Relaxed surfaces of Pd13Ga2 (C2/m)

Miller indices refer to the conventional cell with roughly a = 9.1 Å, b = 8.3 Å, c = 6.7 Å, beta = 119.5°. A slab's termination, or an adsorbate's site, needn't be the most stable one. Unless it was free, the lattice is the bulk crystal's, which may come from another functional.

A (131) slab with H added as an adsorbate (Ga8HPd52), relaxed in r2SCAN with the first 30 atoms held:
61
Lattice="7.2742 0 0 2.6591 13.5353 0 0 0 21.0684" pbc="T T F"
Pd 4.139 0.596 5.878
Pd 6.742 1.474 5.897
Pd 7.274 4.26 5.92
Pd 2.562 5.168 5.869
Pd 5.204 6.063 5.939
Pd 3.149 7.837 5.929
Pd 5.768 8.697 5.911
Pd 8.36 9.627 5.893
Pd 3.633 10.577 5.894
Pd 6.306 11.452 5.894
Pd 4.166 13.228 5.887
Pd 2.077 2.412 5.956
Pd 4.647 3.296 5.955
Ga 7.828 6.904 6.06
Ga 8.882 12.338 6.072
Pd 5.673 0.329 8.129
Ga 3.637 2.094 8.095
Ga 4.697 7.551 8.141
Pd 7.293 8.41 8.137
Pd 5.235 10.205 8.147
Pd 1.032 1.243 8.201
Pd 6.233 3.013 8.185
Pd 1.575 3.891 8.184
Pd 4.164 4.817 8.159
Pd 6.733 5.744 8.166
Pd 2.107 6.626 8.151
Pd 2.645 9.328 8.189
Pd 7.84 11.131 8.168
Pd 3.147 12.036 8.182
Pd 5.752 12.973 8.159
Pd 7.273 0.015 10.41
Pd 2.593 0.932 10.383
Pd 5.205 1.808 10.394
Pd 3.137 3.581 10.376
Pd 5.767 4.486 10.449
Pd 1.069 5.375 10.418
Pd 3.678 6.317 10.389
Pd 6.257 7.222 10.4
Pd 8.865 8.143 10.417
Pd 4.18 9.027 10.381
Pd 6.808 9.943 10.43
Ga 9.397 10.808 10.415
Pd 4.712 11.728 10.415
Pd 7.36 12.61 10.401
Ga 7.802 2.724 10.474
Ga 5.218 6.039 12.496
Ga 6.268 11.447 12.504
Pd 2.072 2.414 12.616
Pd 8.339 9.662 12.649
Pd 3.671 10.525 12.637
Pd 8.884 12.295 12.624
Pd 4.141 0.544 12.653
Pd 6.781 1.507 12.652
Pd 4.66 3.358 12.701
Pd 7.288 4.262 12.737
Pd 2.638 5.136 12.677
Pd 7.794 6.928 12.669
Pd 3.187 7.784 12.677
Pd 5.737 8.74 12.676
Pd 4.244 13.194 12.688
H 6.238 3.002 13.484

A (131) slab with H added as an adsorbate (Ga8HPd52), relaxed in r2SCAN with the first 30 atoms held:
61
Lattice="7.2742 0 0 2.6591 13.5353 0 0 0 21.0684" pbc="T T F"
Pd 4.139 0.596 5.878
Pd 6.742 1.474 5.897
Pd 7.274 4.26 5.92
Pd 2.562 5.168 5.869
Pd 5.204 6.063 5.939
Pd 3.149 7.837 5.929
Pd 5.768 8.697 5.911
Pd 8.36 9.627 5.893
Pd 3.633 10.577 5.894
Pd 6.306 11.452 5.894
Pd 4.166 13.228 5.887
Pd 2.077 2.412 5.956
Pd 4.647 3.296 5.955
Ga 7.828 6.904 6.06
Ga 8.882 12.338 6.072
Pd 5.673 0.329 8.129
Ga 3.637 2.094 8.095
Ga 4.697 7.551 8.141
Pd 7.293 8.41 8.137
Pd 5.235 10.205 8.147
Pd 1.032 1.243 8.201
Pd 6.233 3.013 8.185
Pd 1.575 3.891 8.184
Pd 4.164 4.817 8.159
Pd 6.733 5.744 8.166
Pd 2.107 6.626 8.151
Pd 2.645 9.328 8.189
Pd 7.84 11.131 8.168
Pd 3.147 12.036 8.182
Pd 5.752 12.973 8.159
Pd 7.27 0.006 10.41
Pd 2.588 0.933 10.393
Pd 5.205 1.805 10.385
Pd 3.13 3.572 10.373
Pd 5.769 4.489 10.448
Pd 1.07 5.376 10.416
Pd 3.678 6.316 10.386
Pd 6.258 7.222 10.398
Pd 8.864 8.144 10.418
Pd 4.18 9.024 10.379
Pd 6.806 9.943 10.431
Ga 9.396 10.805 10.415
Pd 4.714 11.727 10.413
Pd 7.358 12.611 10.402
Ga 7.801 2.721 10.487
Ga 5.221 6.026 12.499
Ga 6.27 11.445 12.506
Pd 4.158 0.558 12.646
Pd 3.669 10.515 12.635
Pd 8.886 12.29 12.623
Pd 6.767 1.515 12.656
Pd 2.09 2.414 12.676
Pd 4.679 3.344 12.66
Pd 7.293 4.244 12.746
Pd 2.667 5.145 12.676
Pd 7.788 6.906 12.668
Pd 3.184 7.788 12.675
Pd 5.737 8.728 12.675
Pd 8.334 9.654 12.651
Pd 4.255 13.176 12.687
H 0.529 2.683 13.543

A (131) slab with S added as an adsorbate (Ga8Pd52S), relaxed in r2SCAN with the first 30 atoms held:
61
Lattice="7.2742 0 0 2.6591 13.5353 0 0 0 21.0684" pbc="T T F"
Pd 4.139 0.596 5.878
Pd 6.742 1.474 5.897
Pd 7.274 4.26 5.92
Pd 2.562 5.168 5.869
Pd 5.204 6.063 5.939
Pd 3.149 7.837 5.929
Pd 5.768 8.697 5.911
Pd 8.36 9.627 5.893
Pd 3.633 10.577 5.894
Pd 6.306 11.452 5.894
Pd 4.166 13.228 5.887
Pd 2.077 2.412 5.956
Pd 4.647 3.296 5.955
Ga 7.828 6.904 6.06
Ga 8.882 12.338 6.072
Pd 5.673 0.329 8.129
Ga 3.637 2.094 8.095
Ga 4.697 7.551 8.141
Pd 7.293 8.41 8.137
Pd 5.235 10.205 8.147
Pd 1.032 1.243 8.201
Pd 6.233 3.013 8.185
Pd 1.575 3.891 8.184
Pd 4.164 4.817 8.159
Pd 6.733 5.744 8.166
Pd 2.107 6.626 8.151
Pd 2.645 9.328 8.189
Pd 7.84 11.131 8.168
Pd 3.147 12.036 8.182
Pd 5.752 12.973 8.159
Pd 0.002 0.005 10.425
Pd 2.598 0.938 10.39
Pd 5.226 1.81 10.435
Ga 7.796 2.738 10.436
Pd 3.125 3.581 10.388
Pd 5.758 4.492 10.434
Pd 1.067 5.391 10.406
Pd 3.679 6.322 10.383
Pd 6.261 7.226 10.396
Pd 8.869 8.149 10.418
Pd 4.186 9.029 10.376
Pd 6.811 9.943 10.429
Ga 2.128 10.81 10.409
Pd 4.723 11.74 10.433
Pd 7.355 12.619 10.403
Ga 5.227 6.031 12.498
Ga 6.29 11.398 12.51
Pd 3.649 10.475 12.622
Pd 8.843 12.235 12.626
Pd 4.148 0.536 12.67
Pd 6.697 1.506 12.693
Pd 2.133 2.475 12.665
Pd 4.694 3.386 12.674
Pd 7.292 4.232 12.686
Pd 2.655 5.151 12.67
Pd 7.784 6.895 12.672
Pd 3.19 7.774 12.672
Pd 5.736 8.718 12.68
Pd 8.326 9.614 12.663
Pd 4.259 13.095 12.74
S 1.083 1.207 14.189

A (131) slab with S added as an adsorbate (Ga8Pd52S), relaxed in r2SCAN with the first 30 atoms held:
61
Lattice="7.2742 0 0 2.6591 13.5353 0 0 0 21.0684" pbc="T T F"
Pd 4.139 0.596 5.878
Pd 6.742 1.474 5.897
Pd 7.274 4.26 5.92
Pd 2.562 5.168 5.869
Pd 5.204 6.063 5.939
Pd 3.149 7.837 5.929
Pd 5.768 8.697 5.911
Pd 8.36 9.627 5.893
Pd 3.633 10.577 5.894
Pd 6.306 11.452 5.894
Pd 4.166 13.228 5.887
Pd 2.077 2.412 5.956
Pd 4.647 3.296 5.955
Ga 7.828 6.904 6.06
Ga 8.882 12.338 6.072
Pd 5.673 0.329 8.129
Ga 3.637 2.094 8.095
Ga 4.697 7.551 8.141
Pd 7.293 8.41 8.137
Pd 5.235 10.205 8.147
Pd 1.032 1.243 8.201
Pd 6.233 3.013 8.185
Pd 1.575 3.891 8.184
Pd 4.164 4.817 8.159
Pd 6.733 5.744 8.166
Pd 2.107 6.626 8.151
Pd 2.645 9.328 8.189
Pd 7.84 11.131 8.168
Pd 3.147 12.036 8.182
Pd 5.752 12.973 8.159
Pd 7.266 0 10.403
Pd 2.583 0.925 10.386
Pd 5.195 1.806 10.378
Pd 3.129 3.58 10.366
Pd 5.769 4.491 10.435
Pd 1.078 5.391 10.426
Pd 3.691 6.331 10.408
Pd 6.289 7.226 10.424
Pd 8.876 8.167 10.424
Pd 4.206 9.016 10.381
Ga 2.14 10.815 10.395
Pd 4.715 11.718 10.415
Pd 7.346 12.62 10.394
Ga 7.796 2.717 10.463
Pd 6.848 9.961 10.475
Ga 5.203 5.954 12.503
Ga 6.226 11.473 12.526
Pd 6.78 1.493 12.61
Pd 2.082 2.386 12.617
Pd 3.642 10.52 12.626
Pd 8.864 12.286 12.606
Pd 4.145 0.546 12.653
Pd 4.705 3.306 12.666
Pd 7.303 4.165 12.685
Pd 2.679 5.07 12.684
Pd 7.721 6.83 12.736
Pd 3.189 7.74 12.722
Pd 5.688 8.722 12.678
Pd 4.237 13.174 12.7
Pd 8.242 9.698 12.787
S 8.832 8.08 14.246

A (131) slab with S added as an adsorbate (Ga8Pd52S), relaxed in r2SCAN with the first 30 atoms held:
61
Lattice="7.2742 0 0 2.6591 13.5353 0 0 0 21.0684" pbc="T T F"
Pd 4.139 0.596 5.878
Pd 6.742 1.474 5.897
Pd 7.274 4.26 5.92
Pd 2.562 5.168 5.869
Pd 5.204 6.063 5.939
Pd 3.149 7.837 5.929
Pd 5.768 8.697 5.911
Pd 8.36 9.627 5.893
Pd 3.633 10.577 5.894
Pd 6.306 11.452 5.894
Pd 4.166 13.228 5.887
Pd 2.077 2.412 5.956
Pd 4.647 3.296 5.955
Ga 7.828 6.904 6.06
Ga 8.882 12.338 6.072
Pd 5.673 0.329 8.129
Ga 3.637 2.094 8.095
Ga 4.697 7.551 8.141
Pd 7.293 8.41 8.137
Pd 5.235 10.205 8.147
Pd 1.032 1.243 8.201
Pd 6.233 3.013 8.185
Pd 1.575 3.891 8.184
Pd 4.164 4.817 8.159
Pd 6.733 5.744 8.166
Pd 2.107 6.626 8.151
Pd 2.645 9.328 8.189
Pd 7.84 11.131 8.168
Pd 3.147 12.036 8.182
Pd 5.752 12.973 8.159
Pd 0.007 0.014 10.425
Pd 2.599 0.935 10.406
Pd 5.222 1.813 10.416
Ga 7.805 2.718 10.393
Pd 3.13 3.574 10.388
Pd 1.065 5.376 10.432
Pd 3.676 6.312 10.382
Pd 6.255 7.224 10.398
Pd 8.861 8.141 10.415
Pd 4.179 9.025 10.378
Pd 6.803 9.944 10.426
Ga 2.123 10.803 10.414
Pd 4.718 11.728 10.409
Pd 7.369 12.613 10.403
Pd 5.772 4.49 10.461
Ga 5.199 6.061 12.5
Ga 6.273 11.432 12.506
Pd 8.328 9.652 12.647
Pd 3.666 10.508 12.634
Pd 8.885 12.269 12.632
Pd 4.153 0.526 12.665
Pd 6.742 1.463 12.685
Pd 2.127 2.4 12.681
Pd 4.676 3.366 12.682
Pd 2.664 5.162 12.683
Pd 7.792 6.933 12.67
Pd 3.182 7.797 12.672
Pd 5.733 8.737 12.676
Pd 4.262 13.149 12.692
Pd 7.256 4.303 12.77
S 0.535 2.687 14.245
